Relaxed structures from a DFT study of cyclo[C(C)CCC(C)CHCH] adsorbed on Ru(10-15)

They can include metastable forms and reference structures, such as a clean host or a free molecule. Learned potentials proposed many of the starting structures, and made any amorphous part.

A slab (C8H2Ru80), relaxed in rev-vdW-DF2 with the first 40 atoms held:
90
Lattice="12.5651 0 0 -1.1695 10.7792 0 0 0 22.5" pbc="T T F"
Ru 6.883 0.747 6
Ru 6.591 3.442 6
Ru 6.299 6.136 6
Ru 6.006 8.831 6
Ru 0.308 0.034 6.134
Ru 0.016 2.728 6.134
Ru -0.276 5.423 6.134
Ru -0.569 8.118 6.134
Ru 4.544 1.856 6.804
Ru 4.252 4.551 6.804
Ru 3.96 7.246 6.804
Ru 3.667 9.941 6.804
Ru 10.535 1.143 6.937
Ru 10.242 3.838 6.937
Ru 9.95 6.533 6.937
Ru 9.657 9.227 6.937
Ru 2.498 0.271 7.607
Ru 2.205 2.966 7.607
Ru 1.913 5.661 7.607
Ru 1.621 8.355 7.607
Ru 8.196 2.252 7.741
Ru 7.903 4.947 7.741
Ru 7.611 7.642 7.741
Ru 7.318 10.337 7.741
Ru 0.159 1.381 8.411
Ru -0.134 4.075 8.411
Ru -0.426 6.77 8.411
Ru -0.718 9.465 8.411
Ru 6.149 0.667 8.544
Ru 5.857 3.362 8.544
Ru 5.564 6.057 8.544
Ru 5.272 8.752 8.544
Ru 10.385 2.49 9.214
Ru 10.092 5.185 9.214
Ru 9.8 7.88 9.214
Ru 9.508 10.574 9.214
Ru 3.81 1.777 9.348
Ru 3.518 4.471 9.348
Ru 3.225 7.166 9.348
Ru 2.933 9.861 9.348
Ru 8.336 0.904 10.009
Ru 7.75 6.295 10.011
Ru 1.765 0.189 10.099
Ru 1.478 2.876 10.105
Ru 8.053 3.6 10.053
Ru 1.185 5.591 10.103
Ru 0.887 8.277 10.099
Ru 7.499 8.993 10.052
Ru 5.991 2.003 10.786
Ru 5.695 4.719 10.787
Ru 5.41 7.411 10.784
Ru 5.117 10.092 10.784
Ru 12.005 1.288 10.938
Ru 11.699 3.996 10.919
Ru 11.417 6.706 10.937
Ru 11.055 9.379 10.982
Ru 3.923 0.416 11.616
Ru 3.634 3.121 11.607
Ru 3.339 5.815 11.619
Ru 3.042 8.519 11.611
Ru 9.636 2.432 11.832
Ru 9.351 5.081 11.832
Ru 9.05 7.798 11.862
Ru 8.758 10.494 11.863
Ru 1.675 1.486 12.324
Ru 1.369 4.236 12.322
Ru 1.083 6.992 12.32
Ru 0.702 9.619 12.318
Ru 6.603 8.896 12.496
Ru 7.402 0.769 12.554
Ru 7.183 3.507 12.585
Ru 6.81 6.228 12.555
Ru 12.079 2.683 13.055
Ru 11.789 5.359 13.051
Ru 11.384 8.057 13.123
Ru 11.094 10.739 13.123
Ru 5.196 1.902 13.232
Ru 4.9 4.647 13.235
Ru 4.653 7.333 13.232
Ru 4.37 10.007 13.235
C 9.235 0.984 13.32
C 8.647 6.41 13.32
C 10.358 3.125 13.931
C 10.202 4.561 13.931
C 9.237 2.249 14.063
C 8.919 5.176 14.064
C 8.001 2.875 14.577
C 7.846 4.298 14.577
H 7.332 2.265 15.191
H 7.061 4.751 15.19

A slab (C8H2Ru80), relaxed in rev-vdW-DF2 with the first 40 atoms held:
90
Lattice="12.5651 0 0 -1.1695 10.7792 0 0 0 22.5" pbc="T T F"
Ru 6.883 0.747 6
Ru 6.591 3.442 6
Ru 6.299 6.136 6
Ru 6.006 8.831 6
Ru 0.308 0.034 6.134
Ru 0.016 2.728 6.134
Ru -0.276 5.423 6.134
Ru -0.569 8.118 6.134
Ru 4.544 1.856 6.804
Ru 4.252 4.551 6.804
Ru 3.96 7.246 6.804
Ru 3.667 9.941 6.804
Ru 10.535 1.143 6.937
Ru 10.242 3.838 6.937
Ru 9.95 6.533 6.937
Ru 9.657 9.227 6.937
Ru 2.498 0.271 7.607
Ru 2.205 2.966 7.607
Ru 1.913 5.661 7.607
Ru 1.621 8.355 7.607
Ru 8.196 2.252 7.741
Ru 7.903 4.947 7.741
Ru 7.611 7.642 7.741
Ru 7.318 10.337 7.741
Ru 0.159 1.381 8.411
Ru -0.134 4.075 8.411
Ru -0.426 6.77 8.411
Ru -0.718 9.465 8.411
Ru 6.149 0.667 8.544
Ru 5.857 3.362 8.544
Ru 5.564 6.057 8.544
Ru 5.272 8.752 8.544
Ru 10.385 2.49 9.214
Ru 10.092 5.185 9.214
Ru 9.8 7.88 9.214
Ru 9.508 10.574 9.214
Ru 3.81 1.777 9.348
Ru 3.518 4.471 9.348
Ru 3.225 7.166 9.348
Ru 2.933 9.861 9.348
Ru 8.347 0.91 10.02
Ru 8.075 3.603 10.031
Ru 7.761 6.291 10.02
Ru 7.454 8.988 10.005
Ru 1.767 0.202 10.107
Ru 1.473 2.891 10.117
Ru 1.179 5.574 10.116
Ru 0.895 8.265 10.111
Ru 6.009 2.023 10.799
Ru 5.721 4.705 10.797
Ru 5.403 7.394 10.787
Ru 5.106 10.104 10.787
Ru 11.982 1.291 10.931
Ru 11.394 6.697 10.933
Ru 11.116 9.385 10.943
Ru 11.68 3.993 10.972
Ru 3.925 0.439 11.624
Ru 3.633 3.113 11.636
Ru 3.333 5.821 11.632
Ru 3.052 8.502 11.611
Ru 9.086 7.769 11.744
Ru 8.786 10.53 11.746
Ru 9.615 2.373 11.876
Ru 9.316 5.136 11.88
Ru 1.592 1.566 12.338
Ru 1.363 4.236 12.324
Ru 1.01 6.892 12.339
Ru 0.778 9.627 12.306
Ru 7.481 0.819 12.492
Ru 7.241 3.515 12.488
Ru 6.898 6.195 12.494
Ru 6.552 8.895 12.627
Ru 11.884 2.655 13.136
Ru 11.593 5.342 13.137
Ru 11.464 8.094 13.131
Ru 11.179 10.722 13.13
Ru 5.281 1.947 13.231
Ru 4.984 4.622 13.223
Ru 4.656 7.304 13.24
Ru 4.352 10.035 13.232
C 10.473 1.195 13.494
C 9.903 6.463 13.496
C 8.245 8.356 13.646
C 8.092 9.768 13.647
C 9.401 7.674 14.17
C 9.074 10.685 14.171
C 10.306 8.558 14.933
C 10.148 10.016 14.932
H 10.923 8.11 15.719
H 10.654 10.586 15.718

A slab (C8H2Ru80), relaxed in rev-vdW-DF2 with the first 40 atoms held:
90
Lattice="12.5651 0 0 -1.1695 10.7792 0 0 0 22.5" pbc="T T F"
Ru 6.883 0.747 6
Ru 6.591 3.442 6
Ru 6.299 6.136 6
Ru 6.006 8.831 6
Ru 0.308 0.034 6.134
Ru 0.016 2.728 6.134
Ru -0.276 5.423 6.134
Ru -0.569 8.118 6.134
Ru 4.544 1.856 6.804
Ru 4.252 4.551 6.804
Ru 3.96 7.246 6.804
Ru 3.667 9.941 6.804
Ru 10.535 1.143 6.937
Ru 10.242 3.838 6.937
Ru 9.95 6.533 6.937
Ru 9.657 9.227 6.937
Ru 2.498 0.271 7.607
Ru 2.205 2.966 7.607
Ru 1.913 5.661 7.607
Ru 1.621 8.355 7.607
Ru 8.196 2.252 7.741
Ru 7.903 4.947 7.741
Ru 7.611 7.642 7.741
Ru 7.318 10.337 7.741
Ru 0.159 1.381 8.411
Ru -0.134 4.075 8.411
Ru -0.426 6.77 8.411
Ru -0.718 9.465 8.411
Ru 6.149 0.667 8.544
Ru 5.857 3.362 8.544
Ru 5.564 6.057 8.544
Ru 5.272 8.752 8.544
Ru 10.385 2.49 9.214
Ru 10.092 5.185 9.214
Ru 9.8 7.88 9.214
Ru 9.508 10.574 9.214
Ru 3.81 1.777 9.348
Ru 3.518 4.471 9.348
Ru 3.225 7.166 9.348
Ru 2.933 9.861 9.348
Ru 8.341 0.902 10.004
Ru 8.048 3.599 9.992
Ru 7.756 6.298 10.001
Ru 7.471 8.989 9.992
Ru 1.785 0.19 10.116
Ru 1.466 2.886 10.103
Ru 1.2 5.588 10.115
Ru 0.902 8.278 10.122
Ru 5.994 2.026 10.783
Ru 5.702 4.699 10.783
Ru 5.406 7.416 10.812
Ru 5.119 10.086 10.813
Ru 11.935 1.295 10.898
Ru 11.639 3.988 10.899
Ru 11.386 6.69 10.925
Ru 11.094 9.384 10.927
Ru 3.034 8.508 11.64
Ru 3.934 0.417 11.746
Ru 3.613 3.118 11.739
Ru 9.334 5.119 11.73
Ru 3.346 5.828 11.746
Ru 9.043 7.793 11.733
Ru 8.745 10.486 11.742
Ru 9.614 2.399 11.753
Ru 1.512 1.479 12.336
Ru 1.208 4.27 12.335
Ru 0.953 6.934 12.337
Ru 0.668 9.599 12.336
Ru 7.394 3.531 12.448
Ru 7.575 0.809 12.47
Ru 6.987 6.226 12.467
Ru 6.776 8.917 12.465
Ru 11.771 2.635 13.065
Ru 11.551 5.349 13.064
Ru 11.282 8.04 13.073
Ru 10.968 10.733 13.063
Ru 5.455 1.982 13.314
Ru 5.168 4.627 13.314
Ru 4.724 7.417 13.305
Ru 4.448 9.934 13.305
C 2.657 2.311 13.764
C 2.503 3.704 13.765
C 4.222 0.438 13.877
C 3.628 5.868 13.874
C 3.71 1.644 14.513
C 3.389 4.582 14.513
C 4.53 2.488 15.361
C 4.372 3.935 15.361
H 5.2 2.044 16.1
H 4.929 4.513 16.102

A slab (C8H2Ru80), relaxed in rev-vdW-DF2 with the first 40 atoms held:
90
Lattice="12.5651 0 0 -1.1695 10.7792 0 0 0 22.5" pbc="T T F"
Ru 6.883 0.747 6
Ru 6.591 3.442 6
Ru 6.299 6.136 6
Ru 6.006 8.831 6
Ru 0.308 0.034 6.134
Ru 0.016 2.728 6.134
Ru -0.276 5.423 6.134
Ru -0.569 8.118 6.134
Ru 4.544 1.856 6.804
Ru 4.252 4.551 6.804
Ru 3.96 7.246 6.804
Ru 3.667 9.941 6.804
Ru 10.535 1.143 6.937
Ru 10.242 3.838 6.937
Ru 9.95 6.533 6.937
Ru 9.657 9.227 6.937
Ru 2.498 0.271 7.607
Ru 2.205 2.966 7.607
Ru 1.913 5.661 7.607
Ru 1.621 8.355 7.607
Ru 8.196 2.252 7.741
Ru 7.903 4.947 7.741
Ru 7.611 7.642 7.741
Ru 7.318 10.337 7.741
Ru 0.159 1.381 8.411
Ru -0.134 4.075 8.411
Ru -0.426 6.77 8.411
Ru -0.718 9.465 8.411
Ru 6.149 0.667 8.544
Ru 5.857 3.362 8.544
Ru 5.564 6.057 8.544
Ru 5.272 8.752 8.544
Ru 10.385 2.49 9.214
Ru 10.092 5.185 9.214
Ru 9.8 7.88 9.214
Ru 9.508 10.574 9.214
Ru 3.81 1.777 9.348
Ru 3.518 4.471 9.348
Ru 3.225 7.166 9.348
Ru 2.933 9.861 9.348
Ru 8.34 0.89 10.019
Ru 8.06 3.604 10.009
Ru 7.768 6.301 10.029
Ru 7.457 8.987 10.007
Ru 1.772 0.181 10.116
Ru 1.478 2.879 10.123
Ru 1.181 5.583 10.114
Ru 0.887 8.266 10.108
Ru 5.974 1.997 10.783
Ru 5.681 4.736 10.785
Ru 5.403 7.406 10.805
Ru 5.129 10.101 10.801
Ru 12.002 1.32 10.932
Ru 11.692 4.013 10.935
Ru 11.111 9.404 10.945
Ru 11.372 6.69 10.958
Ru 3.917 0.428 11.641
Ru 3.621 3.144 11.648
Ru 3.322 5.822 11.629
Ru 9.035 7.806 11.743
Ru 3.048 8.525 11.651
Ru 9.649 2.398 11.78
Ru 9.335 5.146 11.83
Ru 8.754 10.456 11.816
Ru 1.631 1.501 12.339
Ru 1.316 4.25 12.33
Ru 0.964 6.927 12.339
Ru 0.774 9.573 12.323
Ru 7.503 0.848 12.528
Ru 7.218 3.509 12.463
Ru 7.023 6.322 12.534
Ru 6.646 8.88 12.495
Ru 11.981 2.722 13.077
Ru 11.632 5.355 13.114
Ru 11.327 8.075 13.096
Ru 11.036 10.741 13.122
Ru 5.213 1.918 13.245
Ru 4.656 7.384 13.233
Ru 4.402 10.016 13.234
Ru 4.965 4.672 13.263
C 10.425 0.644 13.509
C 9.192 4.141 13.686
C 10.09 3.019 13.796
C 6.829 4.961 13.985
C 9.576 1.685 14.052
C 7.893 4.027 14.381
C 8.244 1.495 14.587
C 7.45 2.687 14.757
H 8.025 0.607 15.187
H 6.508 2.618 15.323

A slab (C8H2Ru80), relaxed in rev-vdW-DF2 with the first 40 atoms held:
90
Lattice="12.5651 0 0 -1.1695 10.7792 0 0 0 22.5" pbc="T T F"
Ru 6.883 0.747 6
Ru 6.591 3.442 6
Ru 6.299 6.136 6
Ru 6.006 8.831 6
Ru 0.308 0.034 6.134
Ru 0.016 2.728 6.134
Ru -0.276 5.423 6.134
Ru -0.569 8.118 6.134
Ru 4.544 1.856 6.804
Ru 4.252 4.551 6.804
Ru 3.96 7.246 6.804
Ru 3.667 9.941 6.804
Ru 10.535 1.143 6.937
Ru 10.242 3.838 6.937
Ru 9.95 6.533 6.937
Ru 9.657 9.227 6.937
Ru 2.498 0.271 7.607
Ru 2.205 2.966 7.607
Ru 1.913 5.661 7.607
Ru 1.621 8.355 7.607
Ru 8.196 2.252 7.741
Ru 7.903 4.947 7.741
Ru 7.611 7.642 7.741
Ru 7.318 10.337 7.741
Ru 0.159 1.381 8.411
Ru -0.134 4.075 8.411
Ru -0.426 6.77 8.411
Ru -0.718 9.465 8.411
Ru 6.149 0.667 8.544
Ru 5.857 3.362 8.544
Ru 5.564 6.057 8.544
Ru 5.272 8.752 8.544
Ru 10.385 2.49 9.214
Ru 10.092 5.185 9.214
Ru 9.8 7.88 9.214
Ru 9.508 10.574 9.214
Ru 3.81 1.777 9.348
Ru 3.518 4.471 9.348
Ru 3.225 7.166 9.348
Ru 2.933 9.861 9.348
Ru 8.34 0.907 10.014
Ru 8.048 3.603 10.008
Ru 7.757 6.303 10.006
Ru 7.469 9.002 10.036
Ru 1.762 0.186 10.117
Ru 1.474 2.871 10.109
Ru 1.182 5.574 10.131
Ru 0.894 8.275 10.119
Ru 6.006 2.011 10.794
Ru 5.691 4.695 10.792
Ru 5.397 7.416 10.797
Ru 5.113 10.101 10.799
Ru 11.972 1.317 10.942
Ru 11.403 6.706 10.937
Ru 11.69 3.992 10.962
Ru 11.079 9.38 10.961
Ru 3.332 5.823 11.646
Ru 3.035 8.513 11.64
Ru 3.917 0.434 11.653
Ru 9.618 2.411 11.722
Ru 3.63 3.118 11.656
Ru 9.346 5.109 11.702
Ru 8.75 10.518 11.745
Ru 9.033 7.85 11.793
Ru 1.609 1.512 12.32
Ru 1.346 4.174 12.323
Ru 1.033 6.959 12.331
Ru 0.675 9.607 12.342
Ru 7.543 0.798 12.486
Ru 7.231 3.488 12.469
Ru 6.977 6.163 12.488
Ru 6.72 8.973 12.549
Ru 11.691 5.377 13.128
Ru 11.332 8.055 13.114
Ru 11.02 10.771 13.102
Ru 5.317 1.94 13.231
Ru 11.828 2.695 13.199
Ru 4.98 4.586 13.238
Ru 4.381 10.073 13.235
Ru 4.706 7.33 13.274
C 8.858 6.827 13.592
C 9.778 5.754 13.717
C 6.569 7.559 14.017
C 10.784 3.834 14.315
C 7.712 6.792 14.504
C 9.73 4.723 14.714
C 7.748 5.821 15.582
C 8.733 4.851 15.727
H 6.924 5.847 16.3
H 8.687 4.15 16.562
